Relaxed structures from a DFT study of gaseous Sn(dmamp)2; name: bis(1-dimethylamino-2-methyl-2-propoxo)tin

They can include metastable forms and fragments. An ion may have rearranged or come apart. Learned potentials proposed many of the starting structures.

The neutral form of Sn(dmamp)2 (12 C, 28 H, 2 N, 2 O and 1 Sn atoms, singlet), relaxed in ωB97X-D3(BJ):
45
pbc="F F F"
Sn 0.001 -0.584 -1.355
O 0.482 1.128 -0.333
C 1.831 1.374 -0.037
C 2.571 1.839 -1.303
C 1.896 2.492 1.013
C 2.447 0.104 0.601
N 2.174 -1.128 -0.155
C 3.211 -1.441 -1.139
C 1.978 -2.277 0.734
H 3.656 1.952 -1.137
H 2.165 2.813 -1.616
H 2.412 1.142 -2.139
H 1.337 2.199 1.915
H 2.936 2.724 1.301
H 1.435 3.404 0.607
H 1.971 -0.011 1.584
H 3.534 0.228 0.771
H 3.37 -0.598 -1.819
H 2.896 -2.308 -1.737
H 4.173 -1.681 -0.646
H 1.137 -2.079 1.408
H 2.895 -2.499 1.314
H 1.717 -3.16 0.132
O -0.934 -1.533 0.182
C -1.881 -0.877 0.989
C -1.237 -0.491 2.33
C -3.043 -1.846 1.263
C -2.379 0.438 0.312
N -2.188 0.442 -1.146
C -2.235 1.803 -1.683
C -3.122 -0.436 -1.852
H -0.903 -1.396 2.86
H -0.368 0.158 2.143
H -1.945 0.05 2.982
H -2.645 -2.764 1.723
H -3.562 -2.133 0.338
H -3.782 -1.402 1.951
H -1.783 1.276 0.692
H -3.442 0.627 0.559
H -1.46 2.404 -1.189
H -3.228 2.267 -1.53
H -2.023 1.776 -2.762
H -2.957 -1.475 -1.542
H -4.173 -0.156 -1.649
H -2.937 -0.365 -2.934

The cation of Sn(dmamp)2 (12 C, 28 H, 2 N, 2 O and 1 Sn atoms, charge +1, doublet), relaxed in ωB97X-D3(BJ):
45
pbc="F F F"
Sn 0.881 0.287 0.019
O -0.266 1.307 1.248
C -1.205 2.184 0.624
C -1.569 3.273 1.632
C -2.452 1.38 0.238
C -0.516 2.87 -0.581
N 0.228 1.933 -1.463
C 1.44 2.577 -2.017
C -0.596 1.406 -2.574
H -2.278 3.995 1.197
H -2.039 2.818 2.515
H -0.668 3.814 1.961
H -2.198 0.488 -0.353
H -2.95 1.031 1.155
H -3.17 1.994 -0.327
H 0.217 3.58 -0.174
H -1.246 3.439 -1.179
H 2.097 2.907 -1.201
H 1.981 1.857 -2.646
H 1.164 3.45 -2.631
H -0.856 2.228 -3.261
H -1.509 0.946 -2.189
H -0.029 0.638 -3.116
O -0.179 -1.073 -0.933
C 0.076 -2.421 -0.543
C 1.289 -2.946 -1.319
C -1.164 -3.245 -0.896
C 0.245 -2.47 0.996
N 1.159 -1.432 1.542
C 2.566 -1.885 1.613
C 0.723 -0.992 2.889
H 2.159 -2.277 -1.221
H 1.041 -2.991 -2.389
H 1.583 -3.955 -0.99
H -1.334 -3.212 -1.981
H -2.053 -2.836 -0.393
H -1.038 -4.297 -0.595
H -0.744 -2.278 1.434
H 0.579 -3.467 1.326
H 2.917 -2.218 0.631
H 2.654 -2.721 2.325
H 3.199 -1.056 1.957
H 0.777 -1.839 3.592
H -0.299 -0.603 2.84
H 1.383 -0.187 3.24

The anion of Sn(dmamp)2 (12 C, 28 H, 2 N, 2 O and 1 Sn atoms, charge -1, doublet), relaxed in ωB97X-D3(BJ):
45
pbc="F F F"
Sn 1.435 -1.287 2.128
O -0.154 -0.171 1.327
C -1.213 0.367 2.067
C -0.743 1.654 2.773
C -1.742 -0.628 3.113
C -2.354 0.767 1.101
N -3.137 -0.331 0.54
C -2.381 -1.143 -0.404
C -4.35 0.165 -0.077
H -1.524 2.086 3.424
H -0.45 2.409 2.025
H 0.144 1.423 3.386
H -0.963 -0.826 3.869
H -2.636 -0.237 3.63
H -2.012 -1.577 2.63
H -1.899 1.387 0.295
H -3.06 1.411 1.654
H -1.46 -1.504 0.068
H -2.087 -0.565 -1.309
H -2.997 -2 -0.726
H -4.96 0.71 0.662
H -4.949 -0.679 -0.459
H -4.151 0.853 -0.932
O 2.642 -0.93 0.496
C 2.779 0.211 -0.312
C 2.707 1.491 0.54
C 4.15 0.129 -0.999
C 1.656 0.302 -1.373
N 1.722 -0.685 -2.457
C 1.392 -2.032 -2.006
C 0.854 -0.297 -3.55
H 2.924 2.394 -0.057
H 3.44 1.423 1.36
H 1.705 1.588 0.984
H 4.943 0.136 -0.233
H 4.224 -0.803 -1.577
H 4.311 0.976 -1.689
H 1.726 1.296 -1.851
H 0.689 0.253 -0.835
H 0.34 -2.111 -1.655
H 1.535 -2.741 -2.839
H 2.039 -2.31 -1.166
H 1.151 0.69 -3.942
H -0.22 -0.238 -3.254
H 0.935 -1.029 -4.372
